Relaxed structures from a DFT study of B at the coincidence interface of Ru(0001) with β-Si3N4(0001)

They can include metastable forms and reference structures, such as a clean host or a free molecule. Learned potentials proposed many of the starting structures, and made any amorphous part.

A periodic cell (BRu96), relaxed in r2SCAN:
97
Lattice="10.8164 0 0 -5.4082 9.3673 0 0 0 12.787" pbc="T T T"
Ru -0.097 1.506 1.002
Ru 2.797 1.507 1.002
Ru 1.35 4.012 1.002
Ru 5.405 1.557 1.064
Ru 8.113 1.556 1.065
Ru -1.376 3.916 1.052
Ru 4.076 3.915 1.052
Ru 6.758 3.901 1.065
Ru -2.704 6.246 1.064
Ru 0.004 6.245 1.064
Ru 2.697 6.244 1.065
Ru 5.405 6.246 1.065
Ru -4.058 8.562 1.052
Ru -1.351 8.59 1.064
Ru 1.35 8.586 1.064
Ru 4.052 8.591 1.064
B 1.35 2.342 2.131
Ru 4.076 0.768 3.211
Ru 6.758 0.783 3.198
Ru 9.44 0.769 3.211
Ru 5.403 3.127 3.198
Ru 8.112 3.127 3.198
Ru -1.357 5.461 3.198
Ru 1.349 5.489 3.21
Ru 4.056 5.46 3.198
Ru 6.758 5.465 3.199
Ru -2.712 7.806 3.198
Ru -0.004 7.805 3.198
Ru 2.704 7.805 3.197
Ru 5.411 7.807 3.198
Ru 1.35 0.672 3.261
Ru -0.097 3.177 3.26
Ru 2.797 3.178 3.261
Ru -0.012 1.554 5.347
Ru 2.713 1.554 5.347
Ru 5.41 1.56 5.333
Ru 8.107 1.56 5.334
Ru 1.35 3.914 5.347
Ru 6.758 3.902 5.332
Ru -2.705 6.245 5.332
Ru -0.002 6.248 5.333
Ru 2.703 6.248 5.333
Ru 5.406 6.245 5.331
Ru -1.351 8.584 5.333
Ru 1.35 8.586 5.324
Ru 4.051 8.584 5.333
Ru -1.372 3.913 5.367
Ru 4.072 3.913 5.367
Ru -4.058 8.567 5.367
Ru 1.35 0.78 7.463
Ru 4.057 0.779 7.46
Ru 6.758 0.779 7.459
Ru 9.459 0.779 7.46
Ru -0.003 3.123 7.462
Ru 2.703 3.123 7.462
Ru 5.41 3.122 7.463
Ru 8.106 3.123 7.464
Ru -1.356 5.469 7.464
Ru 1.35 5.468 7.46
Ru 4.055 5.469 7.463
Ru 6.758 5.465 7.461
Ru -2.704 7.803 7.463
Ru -0.001 7.807 7.459
Ru 2.7 7.807 7.459
Ru 5.403 7.803 7.463
Ru -0.003 1.56 9.588
Ru 2.703 1.56 9.588
Ru 5.411 1.561 9.586
Ru 8.106 1.562 9.586
Ru -1.357 3.905 9.589
Ru 1.35 3.904 9.587
Ru 4.058 3.905 9.589
Ru 6.759 3.905 9.591
Ru -2.707 6.244 9.591
Ru -0.005 6.248 9.586
Ru 2.705 6.248 9.586
Ru 5.408 6.244 9.591
Ru -4.058 8.583 9.59
Ru -1.352 8.582 9.586
Ru 1.35 8.586 9.588
Ru 4.053 8.582 9.586
Ru 1.35 0.769 11.703
Ru 4.072 0.77 11.683
Ru 6.758 0.782 11.718
Ru 9.444 0.77 11.682
Ru -0.013 3.13 11.703
Ru 2.712 3.13 11.703
Ru 5.409 3.124 11.716
Ru 8.107 3.123 11.716
Ru -1.357 5.467 11.716
Ru 1.35 5.485 11.682
Ru 4.057 5.467 11.716
Ru 6.758 5.465 11.725
Ru -2.706 7.803 11.716
Ru -0.003 7.806 11.718
Ru 2.703 7.806 11.718
Ru 5.405 7.803 11.716

A periodic cell (BRu95), relaxed in r2SCAN:
96
Lattice="10.8164 0 0 -5.4082 9.3673 0 0 0 12.787" pbc="T T T"
Ru 2.737 1.534 1.076
Ru 5.399 1.542 1.076
Ru 8.119 1.554 1.075
B -0.523 1.851 1.09
Ru -1.349 3.884 1.075
Ru 1.39 3.869 1.075
Ru 4.078 3.883 1.075
Ru 6.782 3.881 1.076
Ru -2.699 6.248 1.076
Ru 0.024 6.219 1.076
Ru 2.724 6.224 1.076
Ru 5.429 6.224 1.076
Ru -4.025 8.56 1.076
Ru -1.319 8.559 1.075
Ru 1.377 8.565 1.075
Ru 4.098 8.558 1.075
Ru 1.363 0.766 3.193
Ru 4.087 0.751 3.212
Ru 6.781 0.76 3.205
Ru 9.525 0.781 3.16
Ru 0.024 3.057 3.16
Ru 2.73 3.096 3.204
Ru 5.429 3.102 3.21
Ru 8.129 3.104 3.214
Ru -1.332 5.444 3.205
Ru 1.377 5.442 3.205
Ru 4.078 5.443 3.211
Ru 6.781 5.444 3.211
Ru -2.671 7.782 3.211
Ru 0.028 7.781 3.21
Ru 2.728 7.782 3.205
Ru 5.437 7.783 3.204
Ru 0.024 1.538 5.32
Ru 2.725 1.534 5.329
Ru 5.434 1.538 5.341
Ru 8.143 1.533 5.332
Ru -1.319 3.875 5.33
Ru 1.37 3.876 5.327
Ru 4.078 3.877 5.335
Ru 6.787 3.878 5.338
Ru -2.68 6.221 5.34
Ru 0.026 6.218 5.338
Ru 2.728 6.222 5.338
Ru 5.434 6.225 5.336
Ru -4.029 8.567 5.329
Ru -1.325 8.562 5.34
Ru 1.38 8.563 5.338
Ru 4.08 8.57 5.327
Ru 1.372 0.76 7.469
Ru 4.08 0.759 7.469
Ru 6.788 0.759 7.469
Ru 9.495 0.758 7.469
Ru 0.027 3.093 7.469
Ru 2.724 3.096 7.469
Ru 5.432 3.099 7.469
Ru 8.142 3.096 7.469
Ru -1.327 5.437 7.469
Ru 1.379 5.437 7.469
Ru 4.08 5.441 7.468
Ru 6.785 5.441 7.469
Ru -2.682 7.783 7.469
Ru 0.027 7.781 7.469
Ru 2.733 7.784 7.469
Ru 5.433 7.787 7.47
Ru 0.025 1.538 9.618
Ru 2.726 1.533 9.608
Ru 5.433 1.538 9.598
Ru 8.144 1.533 9.608
Ru -1.319 3.875 9.608
Ru 1.37 3.875 9.612
Ru 4.079 3.877 9.602
Ru 6.788 3.878 9.601
Ru -2.68 6.221 9.598
Ru 0.026 6.218 9.6
Ru 2.729 6.221 9.599
Ru 5.434 6.225 9.602
Ru -4.029 8.567 9.608
Ru -1.324 8.561 9.598
Ru 1.381 8.563 9.6
Ru 4.08 8.571 9.612
Ru 1.363 0.766 11.744
Ru 4.086 0.751 11.726
Ru 6.78 0.76 11.733
Ru 2.731 3.095 11.734
Ru 5.429 3.101 11.727
Ru 8.129 3.104 11.724
Ru -1.332 5.444 11.734
Ru 1.378 5.443 11.732
Ru 4.078 5.444 11.726
Ru 6.781 5.444 11.727
Ru -2.671 7.782 11.727
Ru 0.029 7.78 11.728
Ru 2.728 7.782 11.733
Ru 5.437 7.783 11.734
Ru 9.526 0.78 11.778
Ru 0.024 3.056 11.777

A periodic cell (BN96Ru150Si72), relaxed in r2SCAN with the first 67 atoms held:
319
Lattice="13.5215 0 0 -6.7608 11.71 0 0 0 24.551" pbc="T T T"
Ru 2.24 0.791 0.638
Ru 4.955 5.45 0.638
Ru -3.128 5.488 0.618
Ru -0.438 5.472 0.638
Ru 6.314 7.772 0.618
Ru -3.189 10.163 0.618
Ru 4.944 0.763 0.735
Ru -0.457 0.888 0.662
Ru -1.814 3.144 0.735
Ru 6.22 3.066 0.662
Ru 9.002 3.11 0.68
Ru 7.588 5.405 0.707
Ru -1.715 7.775 0.707
Ru 0.995 7.759 0.662
Ru 3.627 7.806 0.735
Ru -0.434 10.147 0.68
Ru -5.877 10.243 0.707
Ru 4.95 10.166 0.68
Ru 7.614 0.785 0.839
Ru 10.392 0.82 0.839
Ru 3.578 3.05 0.823
Ru 0.849 3.183 0.823
Ru 2.329 5.48 0.823
Ru -4.508 7.808 0.788
Ru 2.273 10.108 0.839
N 11.282 1.07 21.818
N 2.063 1.39 21.819
N 6.953 1.432 21.818
N 4.525 4.998 21.819
N 0.169 5.326 21.819
N 8.827 5.316 21.804
N -2.257 8.893 21.804
N 2.044 9.211 21.818
N 6.948 9.215 21.804
Si 9.543 3.704 21.879
Si -1.563 5.524 21.944
Si 5.563 6.399 21.944
Si 5.194 9.401 21.879
Si -1.219 10.318 21.879
Si -4.003 11.5 21.944
N 4.497 0.027 22.009
Si 5.221 1.648 21.953
Si -1.186 2.462 21.953
N -2.228 3.9 22.009
Si 2.723 7.603 21.953
N 4.488 7.787 22.009
N 9.013 0.001 23.216
Si 10.805 0.17 23.215
Si 7.971 1.469 23.215
N 8.974 2.833 23.203
N 2.252 3.904 23.213
Si 8.375 6.158 23.232
N -4.508 7.808 23.184
Si -2.761 8.08 23.232
Si 7.904 9.185 23.232
Si 1.502 10.075 23.215
N -0.181 10.261 23.203
N 4.724 10.329 23.203
Si 1.597 2.174 23.281
Si 4.079 4.202 23.281
Si 1.082 5.337 23.281
N -0.166 2.264 23.372
N 4.882 2.631 23.372
N -2.109 6.414 23.38
N 6.606 6.427 23.38
N 2.041 6.818 23.372
N -4.501 10.583 23.38
Ru 10.345 3.928 2.735
Ru 4.989 8.608 2.734
Ru -1.802 10.906 2.732
Ru 0.918 1.548 2.778
Ru 3.599 1.516 2.805
Ru 6.294 1.578 2.783
Ru 11.738 1.585 2.787
Ru -0.491 3.945 2.806
Ru 2.257 3.909 2.818
Ru 4.972 3.932 2.776
Ru 7.654 3.896 2.761
Ru -1.822 6.241 2.845
Ru 0.882 6.248 2.775
Ru 9.016 6.207 2.753
Ru 3.662 6.27 2.804
Ru 6.318 6.277 2.839
Ru -3.114 8.614 2.757
Ru -0.426 8.593 2.762
Ru 2.262 8.572 2.784
Ru 7.63 8.62 2.756
Ru -4.483 10.923 2.84
Ru 6.304 10.953 2.761
Ru 8.999 1.591 2.86
Ru 0.9 10.909 2.857
Ru 3.639 10.946 2.859
Ru -0.448 0.796 4.924
Ru 2.254 0.789 4.906
Ru 4.968 0.788 4.921
Ru 7.654 0.796 4.925
Ru 10.377 0.808 4.927
Ru -1.807 3.134 4.936
Ru 0.892 3.128 4.924
Ru 3.623 3.128 4.922
Ru 6.316 3.134 4.922
Ru 9.023 3.156 4.92
Ru -0.446 5.481 4.908
Ru 2.264 5.489 4.919
Ru 4.971 5.474 4.908
Ru 7.673 5.469 4.902
Ru 10.362 5.465 4.92
Ru -4.502 7.818 4.906
Ru -1.79 7.825 4.894
Ru 0.913 7.817 4.924
Ru 3.62 7.827 4.927
Ru 6.312 7.83 4.915
Ru 2.27 10.147 4.923
Ru 4.981 10.146 4.919
Ru -5.865 10.161 4.901
Ru -3.14 10.158 4.918
Ru -0.463 10.155 4.917
Ru 2.266 3.92 7.04
Ru 9.033 6.279 7.033
Ru -3.161 8.606 7.03
Ru -0.432 8.62 7.043
Ru 7.686 8.595 7.04
Ru -1.792 10.969 7.035
Ru 0.908 1.587 7.088
Ru 3.621 1.603 7.086
Ru 6.323 1.605 7.08
Ru 9.036 1.589 7.083
Ru 11.748 1.571 7.092
Ru -0.426 3.911 7.095
Ru 4.965 3.917 7.084
Ru 7.684 3.919 7.067
Ru 10.387 3.914 7.072
Ru -1.789 6.267 7.075
Ru 0.921 6.252 7.067
Ru 3.602 6.255 7.086
Ru 6.329 6.259 7.077
Ru 2.257 8.603 7.074
Ru 4.956 8.608 7.067
Ru -4.504 10.949 7.073
Ru 3.618 10.947 7.08
Ru 6.313 10.945 7.061
Ru 0.922 10.965 7.066
Ru 7.739 5.481 9.149
Ru 6.336 7.833 9.143
Ru -1.794 7.888 9.11
Ru 7.632 10.119 9.143
Ru -3.133 10.164 9.139
Ru -0.441 10.218 9.138
Ru -0.415 0.769 9.248
Ru 2.26 0.836 9.153
Ru 7.685 0.836 9.2
Ru 10.387 0.797 9.211
Ru 4.97 0.875 9.2
Ru -1.733 3.113 9.213
Ru 9.036 3.142 9.212
Ru 6.338 3.18 9.241
Ru -3.153 5.501 9.159
Ru -0.412 5.48 9.165
Ru 4.955 5.469 9.158
Ru -4.495 7.821 9.222
Ru 0.896 7.804 9.186
Ru 3.563 7.798 9.197
Ru 2.255 10.167 9.195
Ru 4.959 10.172 9.205
Ru 0.907 3.116 9.265
Ru 3.644 3.158 9.263
Ru 2.241 5.495 9.25
Ru 6.372 6.284 11.112
Ru -4.514 10.921 11.092
Ru 10.512 3.947 11.222
Ru -1.821 6.31 11.178
Ru 4.916 8.489 11.213
Ru -3.195 8.69 11.245
Ru -0.395 8.745 11.201
Ru 0.942 11.005 11.217
Ru -1.855 11.059 11.208
Ru 11.74 1.445 11.284
Ru 9.062 1.554 11.271
Ru 6.441 1.654 11.282
Ru 2.261 3.93 11.257
Ru 4.98 4.009 11.34
Ru 7.696 4.021 11.332
Ru 9.027 6.214 11.306
Ru 7.611 8.617 11.303
Ru 2.156 8.676 11.271
Ru 6.388 10.875 11.315
Ru 3.558 10.961 11.254
Ru 0.974 1.534 11.359
Ru 3.566 1.669 11.399
Ru -0.336 3.928 11.393
Ru 0.867 6.233 11.359
Ru 3.553 6.193 11.354
B -1.675 7.861 12.493
N 2.11 1.363 13.228
N 4.491 4.995 13.215
N 0.131 5.281 13.245
N 8.634 5.263 13.223
N 6.982 9.357 13.231
N 11.281 1.212 13.32
N 6.808 1.347 13.317
Si 5.098 1.484 13.327
Si -1.231 2.608 13.33
Si 9.357 3.701 13.304
Si -1.599 5.585 13.337
Si 5.6 6.354 13.272
Si 2.839 7.539 13.329
N 4.614 7.855 13.349
N 2.173 9.114 13.324
Si 5.273 9.514 13.312
Si -1.154 10.043 13.286
Si -4.047 11.414 13.283
N -2.242 11.486 13.347
N 11.118 3.98 13.367
N -2.325 8.719 13.441
N 2.238 3.88 14.524
Si 10.745 0.24 14.623
Si 7.902 1.368 14.626
Si 1.557 2.27 14.618
Si 3.978 4.079 14.612
Si 1.187 5.278 14.63
Si 8.215 6.15 14.65
Si 1.583 10.04 14.626
N 2.232 11.689 14.557
N -0.192 2.497 14.723
N 4.656 2.453 14.715
N 8.917 2.81 14.708
N 6.505 6.335 14.743
N 2.246 6.684 14.726
N 8.914 7.757 14.653
Si 7.946 9.229 14.655
N -0.184 10.144 14.708
N 4.727 10.35 14.709
N -4.525 10.612 14.748
N -2.102 6.364 14.812
Si -2.896 7.913 14.833
N 11.252 1.036 16.113
N 2.006 1.407 16.098
N 6.957 1.4 16.115
Si 5.207 1.598 16.141
Si -1.219 2.448 16.144
Si 9.48 3.684 16.121
N 11.248 3.866 16.128
N 4.487 4.911 16.094
N 0.21 5.322 16.112
N 8.748 5.294 16.099
Si 5.503 6.356 16.145
Si 2.724 7.598 16.145
N 4.478 7.798 16.113
N 2.029 9.213 16.118
N 6.954 9.241 16.109
Si 5.197 9.421 16.124
Si -1.221 10.245 16.125
Si -4.019 11.507 16.145
N -2.258 11.685 16.108
Si -1.552 5.477 16.186
N -2.297 8.832 16.178
Si 10.755 0.18 17.541
Si 7.953 1.407 17.54
Si 1.526 2.269 17.538
N 2.238 3.885 17.526
Si 3.995 4.072 17.539
Si 1.2 5.314 17.548
Si 8.272 6.168 17.534
N 8.994 7.785 17.547
Si 7.955 9.222 17.539
Si 1.53 10.076 17.54
N 2.238 11.695 17.533
N -0.232 2.44 17.581
N 4.728 2.464 17.579
N 8.984 2.845 17.56
N 6.511 6.345 17.573
N -2.033 6.361 17.613
N 2.225 6.752 17.586
Si -2.771 7.972 17.601
N -0.233 10.242 17.557
N 4.723 10.278 17.56
N -4.534 10.662 17.584
N 11.277 1.025 18.98
N 2.009 1.411 18.984
N 6.971 1.439 18.984
Si 5.211 1.609 19.028
Si -1.216 2.462 19.028
Si 9.503 3.7 18.991
N 11.262 3.889 19.038
N 4.509 4.927 18.98
N 0.215 5.335 18.994
N 8.761 5.309 18.97
Si -1.544 5.501 19.045
Si 5.535 6.368 19.022
Si 2.737 7.605 19.028
N 4.495 7.794 19.031
N -2.246 8.835 19.004
N 2.004 9.214 18.983
N 6.971 9.245 18.977
Si 5.208 9.412 18.994
Si -1.219 10.278 18.997
Si -4.021 11.512 19.024
N -2.265 11.702 19.029
Si 10.771 0.177 20.411
Si 7.971 1.431 20.409
Si 1.535 2.281 20.417
N 9.013 2.86 20.424
N 2.25 3.898 20.444
Si 4.008 4.089 20.42
Si 1.209 5.325 20.423
Si 8.289 6.187 20.397
N 9.007 7.8 20.425
Si -2.761 7.984 20.42
Si 7.971 9.23 20.4
Si 1.526 10.09 20.408
N -0.232 10.281 20.421
N 4.726 10.27 20.422
N 2.249 11.706 20.44
N -0.22 2.456 20.469
N 4.732 2.481 20.47
N -2.038 6.375 20.478
N 6.533 6.368 20.463
N 2.236 6.758 20.474
N -4.517 10.661 20.47

A periodic cell (BN96Ru150Si72), relaxed in r2SCAN with the first 67 atoms held:
319
Lattice="13.5215 0 0 -6.7608 11.71 0 0 0 24.551" pbc="T T T"
Ru 2.24 0.791 0.638
Ru 4.955 5.45 0.638
Ru -3.128 5.488 0.618
Ru -0.438 5.472 0.638
Ru 6.314 7.772 0.618
Ru -3.189 10.163 0.618
Ru 4.944 0.763 0.735
Ru -0.457 0.888 0.662
Ru -1.814 3.144 0.735
Ru 6.22 3.066 0.662
Ru 9.002 3.11 0.68
Ru 7.588 5.405 0.707
Ru -1.715 7.775 0.707
Ru 0.995 7.759 0.662
Ru 3.627 7.806 0.735
Ru -0.434 10.147 0.68
Ru -5.877 10.243 0.707
Ru 4.95 10.166 0.68
Ru 7.614 0.785 0.839
Ru 10.392 0.82 0.839
Ru 3.578 3.05 0.823
Ru 0.849 3.183 0.823
Ru 2.329 5.48 0.823
Ru -4.508 7.808 0.788
Ru 2.273 10.108 0.839
N 11.282 1.07 21.818
N 2.063 1.39 21.819
N 6.953 1.432 21.818
N 4.525 4.998 21.819
N 0.169 5.326 21.819
N 8.827 5.316 21.804
N -2.257 8.893 21.804
N 2.044 9.211 21.818
N 6.948 9.215 21.804
Si 9.543 3.704 21.879
Si -1.563 5.524 21.944
Si 5.563 6.399 21.944
Si 5.194 9.401 21.879
Si -1.219 10.318 21.879
Si -4.003 11.5 21.944
N 4.497 0.027 22.009
Si 5.221 1.648 21.953
Si -1.186 2.462 21.953
N -2.228 3.9 22.009
Si 2.723 7.603 21.953
N 4.488 7.787 22.009
N 9.013 0.001 23.216
Si 10.805 0.17 23.215
Si 7.971 1.469 23.215
N 8.974 2.833 23.203
N 2.252 3.904 23.213
Si 8.375 6.158 23.232
N -4.508 7.808 23.184
Si -2.761 8.08 23.232
Si 7.904 9.185 23.232
Si 1.502 10.075 23.215
N -0.181 10.261 23.203
N 4.724 10.329 23.203
Si 1.597 2.174 23.281
Si 4.079 4.202 23.281
Si 1.082 5.337 23.281
N -0.166 2.264 23.372
N 4.882 2.631 23.372
N -2.109 6.414 23.38
N 6.606 6.427 23.38
N 2.041 6.818 23.372
N -4.501 10.583 23.38
Ru 10.341 3.922 2.737
Ru 4.986 8.603 2.736
Ru -1.803 10.9 2.736
Ru 0.915 1.542 2.779
Ru 3.598 1.508 2.807
Ru 6.29 1.57 2.788
Ru 11.736 1.579 2.789
Ru -0.494 3.94 2.807
Ru 2.254 3.905 2.819
Ru 4.969 3.926 2.78
Ru 7.652 3.891 2.763
Ru -1.826 6.237 2.844
Ru 0.879 6.246 2.78
Ru 9.013 6.203 2.762
Ru 3.658 6.266 2.808
Ru 6.315 6.271 2.843
Ru -3.115 8.609 2.761
Ru -0.432 8.589 2.764
Ru 2.259 8.568 2.787
Ru 7.626 8.613 2.762
Ru -4.487 10.916 2.843
Ru 6.301 10.946 2.764
Ru 8.995 1.584 2.864
Ru 0.895 10.903 2.863
Ru 3.635 10.94 2.863
Ru 2.25 0.78 4.908
Ru 4.962 0.773 4.935
Ru 7.647 0.78 4.934
Ru 10.37 0.795 4.933
Ru 13.067 0.784 4.926
Ru 0.887 3.118 4.924
Ru 3.617 3.116 4.926
Ru 6.31 3.121 4.927
Ru 9.015 3.144 4.927
Ru 11.707 3.122 4.936
Ru -0.452 5.469 4.908
Ru 2.254 5.479 4.925
Ru 4.961 5.464 4.91
Ru 7.667 5.455 4.913
Ru 10.357 5.451 4.931
Ru -4.508 7.807 4.907
Ru -1.799 7.818 4.911
Ru 0.903 7.808 4.927
Ru 3.609 7.817 4.935
Ru 6.301 7.821 4.93
Ru -3.141 10.149 4.93
Ru -0.47 10.141 4.928
Ru 2.262 10.137 4.934
Ru 4.974 10.136 4.927
Ru 7.649 10.15 4.912
Ru 2.255 3.907 7.043
Ru 0.901 1.569 7.091
Ru 3.611 1.584 7.093
Ru 6.315 1.585 7.092
Ru 9.022 1.565 7.091
Ru 11.739 1.552 7.093
Ru -0.434 3.893 7.093
Ru 4.956 3.901 7.089
Ru 7.672 3.905 7.072
Ru 10.377 3.889 7.076
Ru 0.909 6.247 7.089
Ru 3.589 6.242 7.092
Ru 6.317 6.241 7.067
Ru -1.796 6.255 7.066
Ru 9.021 6.262 7.051
Ru -3.167 8.587 7.051
Ru -0.453 8.597 7.07
Ru 2.237 8.582 7.091
Ru 4.943 8.591 7.076
Ru 7.674 8.579 7.051
Ru -4.511 10.932 7.067
Ru -1.793 10.947 7.074
Ru 0.899 10.935 7.087
Ru 3.606 10.928 7.09
Ru 6.307 10.926 7.07
Ru -0.427 0.748 9.249
Ru 2.25 0.806 9.158
Ru 7.668 0.794 9.214
Ru 10.375 0.772 9.216
Ru 4.964 0.853 9.21
Ru -1.744 3.084 9.21
Ru 9.018 3.115 9.21
Ru 6.328 3.161 9.249
Ru -0.428 5.458 9.159
Ru 4.941 5.451 9.158
Ru 7.727 5.46 9.155
Ru 10.352 5.478 9.15
Ru -4.507 7.808 9.2
Ru 0.862 7.807 9.249
Ru 3.542 7.778 9.21
Ru 6.328 7.814 9.152
Ru -1.829 7.867 9.154
Ru -3.157 10.131 9.152
Ru 2.241 10.148 9.214
Ru 7.624 10.098 9.153
Ru -0.445 10.156 9.206
Ru 4.95 10.153 9.208
Ru 0.904 3.092 9.26
Ru 3.634 3.141 9.261
Ru 2.224 5.482 9.261
Ru -1.826 6.273 11.114
Ru 6.349 6.258 11.114
Ru -4.516 10.898 11.113
Ru 10.5 3.912 11.22
Ru 4.899 8.475 11.22
Ru -1.867 11.039 11.219
Ru 11.725 1.425 11.285
Ru 9.041 1.517 11.273
Ru 6.429 1.637 11.283
Ru 2.255 3.905 11.254
Ru 7.687 3.993 11.328
Ru -0.536 8.573 11.322
Ru 2.134 8.655 11.285
Ru 3.555 10.935 11.271
Ru 6.377 10.867 11.325
Ru 0.928 10.974 11.268
Ru 0.969 1.508 11.357
Ru 3.562 1.653 11.376
Ru -0.346 3.905 11.377
Ru 4.974 3.99 11.355
Ru 0.826 6.222 11.356
Ru 3.552 6.162 11.374
Ru 9.046 6.166 11.414
Ru 7.579 8.605 11.414
Ru -3.096 8.655 11.416
B -4.506 7.808 12.715
N 2.103 1.394 13.23
N 4.504 5.03 13.23
N 8.62 5.174 13.241
N 0.154 5.291 13.229
N -2.033 8.785 13.245
N 6.932 9.465 13.242
N 11.318 1.212 13.332
N 6.815 1.391 13.331
Si 5.109 1.569 13.323
Si -1.196 2.601 13.323
Si 9.394 3.636 13.295
Si -1.578 5.565 13.274
Si 5.607 6.392 13.273
Si 2.85 7.545 13.323
N 2.154 9.114 13.332
Si 5.213 9.563 13.296
Si -1.088 10.222 13.297
Si -4.029 11.466 13.274
N 11.145 3.961 13.366
N 4.618 7.885 13.366
N -2.241 11.578 13.367
N -4.508 7.807 14.268
N 2.254 3.905 14.533
N 9.014 0.002 14.559
Si 10.758 0.27 14.633
Si 7.91 1.377 14.634
Si 1.572 2.297 14.622
Si 3.986 4.119 14.621
Si 1.202 5.299 14.621
Si 8.228 6.098 14.624
Si -2.635 7.982 14.626
Si 7.927 9.342 14.625
Si 1.614 10.068 14.634
N -0.171 2.518 14.729
N 4.667 2.499 14.729
N 8.947 2.8 14.725
N -2.044 6.379 14.746
N 6.545 6.389 14.746
N 2.263 6.699 14.728
N -0.136 10.254 14.725
N 4.711 10.37 14.725
N -4.501 10.656 14.746
N 4.517 0.007 16.115
N 11.269 1.062 16.122
N 2.023 1.433 16.103
N 6.968 1.424 16.122
Si 5.221 1.631 16.143
Si -1.2 2.471 16.143
Si 9.509 3.693 16.116
N 11.267 3.893 16.114
N 4.509 4.941 16.102
N 0.228 5.34 16.102
N 8.78 5.327 16.084
Si -1.528 5.499 16.149
Si 5.525 6.382 16.149
Si 2.738 7.612 16.143
N 4.497 7.814 16.114
N -2.242 8.846 16.085
N 2.044 9.228 16.122
N 6.983 9.251 16.084
Si 5.203 9.436 16.116
Si -1.192 10.294 16.116
Si -3.998 11.543 16.149
N -4.508 7.808 17.437
N 9.014 0.001 17.532
Si 10.771 0.197 17.542
Si 7.965 1.425 17.542
Si 1.539 2.29 17.543
N 2.253 3.905 17.525
Si 4.008 4.093 17.542
Si 1.212 5.331 17.543
Si 8.287 6.191 17.523
Si -2.744 7.987 17.524
Si 7.977 9.245 17.523
Si 1.544 10.091 17.542
N -0.219 2.461 17.584
N 4.739 2.486 17.584
N 8.994 2.87 17.556
N -2.016 6.379 17.576
N 6.531 6.364 17.576
N 2.239 6.767 17.584
N -0.221 10.259 17.556
N 4.748 10.294 17.556
N -4.516 10.68 17.576
N 4.503 0.003 19.027
N 11.286 1.037 18.983
N 2.016 1.423 18.985
N 6.98 1.452 18.983
Si 5.22 1.622 19.028
Si -1.208 2.477 19.028
Si 9.513 3.717 18.99
N -2.252 3.907 19.027
N 4.521 4.941 18.984
N 8.777 5.333 18.959
N 0.222 5.351 18.984
Si -1.536 5.52 19.026
Si 5.546 6.378 19.026
Si 2.746 7.615 19.028
N 4.507 7.804 19.027
N -2.247 8.841 18.96
N 2.014 9.225 18.983
N 6.989 9.249 18.959
Si 5.221 9.421 18.989
Si -1.215 10.286 18.99
Si -4.012 11.526 19.026
N 9.013 0.001 20.438
Si 10.776 0.182 20.41
Si 7.975 1.438 20.41
Si 1.538 2.287 20.421
N 9.016 2.87 20.417
N 2.252 3.905 20.44
Si 4.01 4.095 20.421
Si 1.209 5.332 20.421
Si 8.296 6.194 20.397
N -4.508 7.808 20.396
Si -2.752 7.994 20.398
Si 7.974 9.236 20.398
Si 1.528 10.094 20.41
N -0.233 10.278 20.417
N 4.736 10.275 20.417
N -0.217 2.464 20.47
N 4.735 2.486 20.47
N -2.03 6.383 20.465
N 6.541 6.374 20.465
N 2.24 6.763 20.47
N -4.513 10.666 20.465
